Relaxed surfaces of Nd4Ni3Ga (Pmm2)

Miller indices refer to the conventional cell with roughly a = 3.9 Å, b = 4.4 Å, c = 10.8 Å. A slab's termination, or an adsorbate's site, needn't be the most stable one. Unless it was free, the lattice is the bulk crystal's, which may come from another functional.

A (100) slab (3 Ga, 12 Nd and 9 Ni atoms), relaxed in RPBE with the first 8 atoms held:
24
Lattice="4.4513 0 0 0 10.8994 0 0 0 25.4204" pbc="T T F"
Nd 0 0.018 11.72
Nd 2.226 3.209 11.72
Ni 2.226 6.253 11.72
Ni 0 7.668 11.72
Ga 2.226 0.844 13.7
Ni 0 2.291 13.7
Nd 0 5.537 13.7
Nd 2.226 8.415 13.7
Nd 2.226 3.317 7.833
Nd 0 10.745 7.773
Ni 2.226 6.35 8.067
Ni 0 7.776 8.076
Ni 0 2.312 9.465
Ga 2.226 0.867 9.614
Nd 0 5.537 9.761
Nd 2.226 8.495 9.807
Nd 2.226 3.277 15.515
Nd 0 0.077 15.76
Ni 2.226 6.205 15.863
Ni 0 7.659 15.886
Ni 0 2.351 17.319
Nd 2.226 8.477 17.484
Nd 0 5.338 17.562
Ga 2.226 1.263 17.776

A (100) slab (3 Ga, 12 Nd and 9 Ni atoms), relaxed in RPBE with the first 12 atoms held:
24
Lattice="4.4513 0 0 0 10.8994 0 0 0 25.4204" pbc="T T F"
Nd 0 10.745 6.523
Nd 2.226 3.317 6.583
Ni 2.226 6.35 6.817
Ni 0 7.776 6.826
Ni 0 2.312 8.215
Ga 2.226 0.867 8.364
Nd 0 5.537 8.511
Nd 2.226 8.495 8.557
Nd 0 0.018 10.47
Nd 2.226 3.209 10.47
Ni 2.226 6.253 10.47
Ni 0 7.668 10.47
Ga 2.226 0.762 12.424
Ni 0 2.259 12.41
Nd 0 5.599 12.441
Nd 2.226 8.426 12.524
Nd 2.226 3.259 14.204
Nd 0 0.066 14.522
Ni 2.226 6.201 14.622
Ni 0 7.669 14.672
Ni 0 2.353 16.029
Nd 0 5.304 16.294
Nd 2.226 8.452 16.28
Ga 2.226 1.289 16.512

A (100) slab (3 Ga, 12 Nd and 9 Ni atoms), relaxed in RPBE with the first 12 atoms held:
24
Lattice="4.4513 0 0 0 10.8994 0 0 0 25.4204" pbc="T T F"
Ga 2.226 1.263 6.394
Nd 0 5.338 6.609
Nd 2.226 8.477 6.687
Ni 0 2.351 6.851
Ni 2.226 6.205 8.308
Ni 0 7.659 8.285
Nd 0 0.077 8.41
Nd 2.226 3.277 8.656
Ga 2.226 0.844 10.47
Ni 0 2.291 10.47
Nd 0 5.537 10.47
Nd 2.226 8.415 10.47
Ni 0 7.725 12.338
Ni 2.226 6.227 12.366
Nd 0 0.129 12.515
Nd 2.226 3.177 12.548
Nd 2.226 8.523 14.302
Nd 0 5.584 14.362
Ga 2.226 0.865 14.668
Ni 0 2.346 14.741
Ni 2.226 6.409 16.065
Ni 0 7.8 16.063
Nd 2.226 3.364 16.353
Nd 0 10.7 16.456

A (100) slab with C added as an adsorbate (1 C, 6 Ga, 24 Nd and 18 Ni atoms), relaxed in RPBE with the first 24 atoms held:
49
Lattice="8.9025 0 0 0 10.8994 0 0 0 25.4204" pbc="T T F"
Ga 2.226 1.263 6.394
Ga 6.677 1.263 6.394
Nd 0 5.338 6.609
Nd 4.451 5.338 6.609
Nd 2.226 8.477 6.687
Nd 6.677 8.477 6.687
Ni 0 2.351 6.851
Ni 4.451 2.351 6.851
Ni 2.226 6.205 8.308
Ni 6.677 6.205 8.308
Ni 0 7.659 8.285
Ni 4.451 7.659 8.285
Nd 0 0.077 8.41
Nd 4.451 0.077 8.41
Nd 2.226 3.277 8.656
Nd 6.677 3.277 8.656
Ga 2.226 0.844 10.47
Ga 6.677 0.844 10.47
Ni 0 2.291 10.47
Ni 4.451 2.291 10.47
Nd 0 5.537 10.47
Nd 4.451 5.537 10.47
Nd 2.226 8.415 10.47
Nd 6.677 8.415 10.47
Ni 2.226 6.196 12.343
Ni 6.677 6.234 12.393
Ni 4.464 7.736 12.351
Ni 8.89 7.736 12.351
Nd 2.226 3.15 12.542
Nd 4.458 0.14 12.564
Nd 8.896 0.14 12.564
Nd 6.677 3.206 12.551
Nd 2.226 8.516 14.252
Nd 6.677 8.517 14.318
Nd 0.061 5.561 14.356
Nd 4.391 5.561 14.356
Ga 2.226 0.879 14.671
Ga 6.677 0.888 14.724
Ni 4.513 2.4 14.665
Ni 8.841 2.4 14.665
Ni 6.677 6.39 16.026
Ni 2.226 6.601 16.138
Ni 4.473 7.684 16.086
Ni 8.881 7.684 16.086
Nd 6.677 3.433 16.327
Nd 2.226 3.199 16.537
Nd 0.14 10.703 16.624
Nd 4.311 10.703 16.624
C 2.226 0.853 16.855

A (100) slab with C added as an adsorbate (1 C, 6 Ga, 24 Nd and 18 Ni atoms), relaxed in RPBE with the first 24 atoms held:
49
Lattice="8.9025 0 0 0 10.8994 0 0 0 25.4204" pbc="T T F"
Nd 0 10.745 6.523
Nd 4.451 10.745 6.523
Nd 2.226 3.317 6.583
Nd 6.677 3.317 6.583
Ni 2.226 6.35 6.817
Ni 6.677 6.35 6.817
Ni 0 7.776 6.826
Ni 4.451 7.776 6.826
Ni 0 2.312 8.215
Ni 4.451 2.312 8.215
Ga 2.226 0.867 8.364
Ga 6.677 0.867 8.364
Nd 0 5.537 8.511
Nd 4.451 5.537 8.511
Nd 2.226 8.495 8.557
Nd 6.677 8.495 8.557
Nd 0 0.018 10.47
Nd 4.451 0.018 10.47
Nd 2.226 3.209 10.47
Nd 6.677 3.209 10.47
Ni 2.226 6.253 10.47
Ni 6.677 6.253 10.47
Ni 0 7.668 10.47
Ni 4.451 7.668 10.47
Ga 6.677 0.747 12.432
Nd 4.465 5.556 12.437
Nd 8.889 5.556 12.437
Nd 2.226 8.443 12.427
Ga 2.226 0.806 12.451
Ni 4.458 2.217 12.461
Ni 8.896 2.217 12.461
Nd 6.677 8.395 12.524
Ni 2.226 6.19 14.235
Nd 6.677 3.172 14.266
Nd 2.226 3.253 14.375
Nd 0.02 10.827 14.518
Nd 4.431 10.827 14.518
Ni 4.514 7.629 14.57
Ni 8.839 7.629 14.57
Ni 6.677 6.109 14.677
C 2.226 5.464 15.96
Ni 4.488 2.134 16.093
Ni 8.866 2.134 16.093
Nd 2.226 8.005 16.303
Nd 6.677 8.313 16.315
Ga 2.226 1.088 16.517
Ga 6.677 1.052 16.517
Nd 4.503 5.05 16.55
Nd 8.851 5.05 16.55

A (100) slab with C added as an adsorbate (1 C, 6 Ga, 24 Nd and 18 Ni atoms), relaxed in RPBE with the first 24 atoms held:
49
Lattice="8.9025 0 0 0 10.8994 0 0 0 25.4204" pbc="T T F"
Nd 0 10.745 6.523
Nd 4.451 10.745 6.523
Nd 2.226 3.317 6.583
Nd 6.677 3.317 6.583
Ni 2.226 6.35 6.817
Ni 6.677 6.35 6.817
Ni 0 7.776 6.826
Ni 4.451 7.776 6.826
Ni 0 2.312 8.215
Ni 4.451 2.312 8.215
Ga 2.226 0.867 8.364
Ga 6.677 0.867 8.364
Nd 0 5.537 8.511
Nd 4.451 5.537 8.511
Nd 2.226 8.495 8.557
Nd 6.677 8.495 8.557
Nd 0 0.018 10.47
Nd 4.451 0.018 10.47
Nd 2.226 3.209 10.47
Nd 6.677 3.209 10.47
Ni 2.226 6.253 10.47
Ni 6.677 6.253 10.47
Ni 0 7.668 10.47
Ni 4.451 7.668 10.47
Ni 4.451 2.232 12.278
Ga 2.166 0.829 12.429
Ga 6.736 0.829 12.429
Nd 4.451 5.709 12.404
Nd 2.195 8.433 12.504
Nd 6.707 8.433 12.504
Nd 0 5.478 12.596
Ni 0 2.374 12.745
Nd 2.515 3.351 14.216
Nd 6.387 3.351 14.216
C 0 3.524 14.31
Nd 4.451 0.091 14.485
Nd 0 10.773 14.456
Ni 2.309 6.354 14.684
Ni 6.594 6.354 14.684
Ni 0 7.725 14.736
Ni 4.451 7.807 14.688
Ni 0 2.243 15.716
Nd 0 5.124 16.157
Ni 4.451 2.189 16.261
Nd 2.261 8.532 16.341
Nd 6.641 8.532 16.341
Ga 2.138 1.22 16.419
Ga 6.764 1.22 16.419
Nd 4.451 5.477 16.398

A (100) slab with O added as an adsorbate (6 Ga, 24 Nd, 18 Ni and 1 O atoms), relaxed in RPBE with the first 24 atoms held:
49
Lattice="8.9025 0 0 0 10.8994 0 0 0 25.4204" pbc="T T F"
Ga 2.226 1.263 6.394
Ga 6.677 1.263 6.394
Nd 0 5.338 6.609
Nd 4.451 5.338 6.609
Nd 2.226 8.477 6.687
Nd 6.677 8.477 6.687
Ni 0 2.351 6.851
Ni 4.451 2.351 6.851
Ni 2.226 6.205 8.308
Ni 6.677 6.205 8.308
Ni 0 7.659 8.285
Ni 4.451 7.659 8.285
Nd 0 0.077 8.41
Nd 4.451 0.077 8.41
Nd 2.226 3.277 8.656
Nd 6.677 3.277 8.656
Ga 2.226 0.844 10.47
Ga 6.677 0.844 10.47
Ni 0 2.291 10.47
Ni 4.451 2.291 10.47
Nd 0 5.537 10.47
Nd 4.451 5.537 10.47
Nd 2.226 8.415 10.47
Nd 6.677 8.415 10.47
Ni 2.226 6.223 12.354
Ni 6.677 6.228 12.408
Ni 4.472 7.701 12.363
Ni 8.882 7.701 12.363
Nd 4.513 0.081 12.502
Nd 8.841 0.081 12.502
Nd 2.226 3.209 12.48
Nd 6.677 3.181 12.551
Ga 2.226 0.847 14.306
Nd 2.226 8.47 14.271
Nd 0.039 5.548 14.411
Nd 4.412 5.548 14.411
Nd 6.677 8.498 14.374
Ga 6.677 0.846 14.731
Ni 4.455 2.286 14.733
Ni 8.899 2.286 14.733
Ni 6.677 6.364 16.068
Ni 2.226 6.49 16.149
Ni 0.027 7.755 16.089
Ni 4.424 7.755 16.089
Nd 6.677 3.356 16.345
Nd 2.226 3.07 16.452
Nd 0.289 10.817 16.556
Nd 4.162 10.817 16.556
O 2.226 0.91 17.324

A (100) slab with O added as an adsorbate (6 Ga, 24 Nd, 18 Ni and 1 O atoms), relaxed in RPBE with the first 24 atoms held:
49
Lattice="8.9025 0 0 0 10.8994 0 0 0 25.4204" pbc="T T F"
Nd 0 10.745 6.523
Nd 4.451 10.745 6.523
Nd 2.226 3.317 6.583
Nd 6.677 3.317 6.583
Ni 2.226 6.35 6.817
Ni 6.677 6.35 6.817
Ni 0 7.776 6.826
Ni 4.451 7.776 6.826
Ni 0 2.312 8.215
Ni 4.451 2.312 8.215
Ga 2.226 0.867 8.364
Ga 6.677 0.867 8.364
Nd 0 5.537 8.511
Nd 4.451 5.537 8.511
Nd 2.226 8.495 8.557
Nd 6.677 8.495 8.557
Nd 0 0.018 10.47
Nd 4.451 0.018 10.47
Nd 2.226 3.209 10.47
Nd 6.677 3.209 10.47
Ni 2.226 6.253 10.47
Ni 6.677 6.253 10.47
Ni 0 7.668 10.47
Ni 4.451 7.668 10.47
Ga 2.226 0.755 12.413
Ni 4.46 2.265 12.418
Ni 8.894 2.265 12.418
Nd 4.458 5.603 12.443
Nd 8.896 5.603 12.443
Ga 6.677 0.806 12.457
Nd 2.226 8.434 12.496
Nd 6.677 8.436 12.512
Nd 2.226 3.236 14.162
Nd 6.677 3.336 14.255
Ni 2.226 6.243 14.376
Nd 4.468 0.082 14.535
Nd 8.886 0.082 14.535
Ni 6.677 6.265 14.609
Ni 4.457 7.672 14.657
Ni 8.897 7.672 14.657
Ni 0.011 2.385 16.05
Ni 4.44 2.385 16.05
Nd 6.677 8.416 16.277
Nd 2.226 8.358 16.38
Ga 6.677 1.318 16.508
Ga 2.226 1.367 16.535
Nd 0.265 5.349 16.452
Nd 4.186 5.349 16.452
O 2.226 6.268 17.296

A (100) slab (6 Ga, 24 Nd and 18 Ni atoms), relaxed in RPBE with the first 24 atoms held:
48
Lattice="8.9025 0 0 0 10.8994 0 0 0 25.4204" pbc="T T F"
Ga 2.226 1.263 6.394
Ga 6.677 1.263 6.394
Nd 0 5.338 6.609
Nd 4.451 5.338 6.609
Nd 2.226 8.477 6.687
Nd 6.677 8.477 6.687
Ni 0 2.351 6.851
Ni 4.451 2.351 6.851
Ni 2.226 6.205 8.308
Ni 6.677 6.205 8.308
Ni 0 7.659 8.285
Ni 4.451 7.659 8.285
Nd 0 0.077 8.41
Nd 4.451 0.077 8.41
Nd 2.226 3.277 8.656
Nd 6.677 3.277 8.656
Ga 2.226 0.844 10.47
Ga 6.677 0.844 10.47
Ni 0 2.291 10.47
Ni 4.451 2.291 10.47
Nd 0 5.537 10.47
Nd 4.451 5.537 10.47
Nd 2.226 8.415 10.47
Nd 6.677 8.415 10.47
Ni 0 7.714 12.34
Ni 4.452 7.714 12.34
Ni 2.226 6.23 12.363
Ni 6.677 6.232 12.366
Nd -0.001 0.127 12.519
Nd 4.452 0.127 12.519
Nd 2.226 3.174 12.542
Nd 6.677 3.175 12.544
Nd 2.226 8.52 14.303
Nd 6.677 8.52 14.305
Nd 0.002 5.571 14.36
Nd 4.45 5.571 14.36
Ga 2.226 0.871 14.674
Ga 6.677 0.873 14.677
Ni 0.001 2.344 14.746
Ni 4.451 2.344 14.746
Ni 2.226 6.408 16.062
Ni 6.677 6.404 16.056
Ni 0.002 7.776 16.061
Ni 4.449 7.776 16.061
Nd 2.226 3.379 16.358
Nd 6.677 3.382 16.358
Nd 0 10.675 16.453
Nd 4.451 10.675 16.453
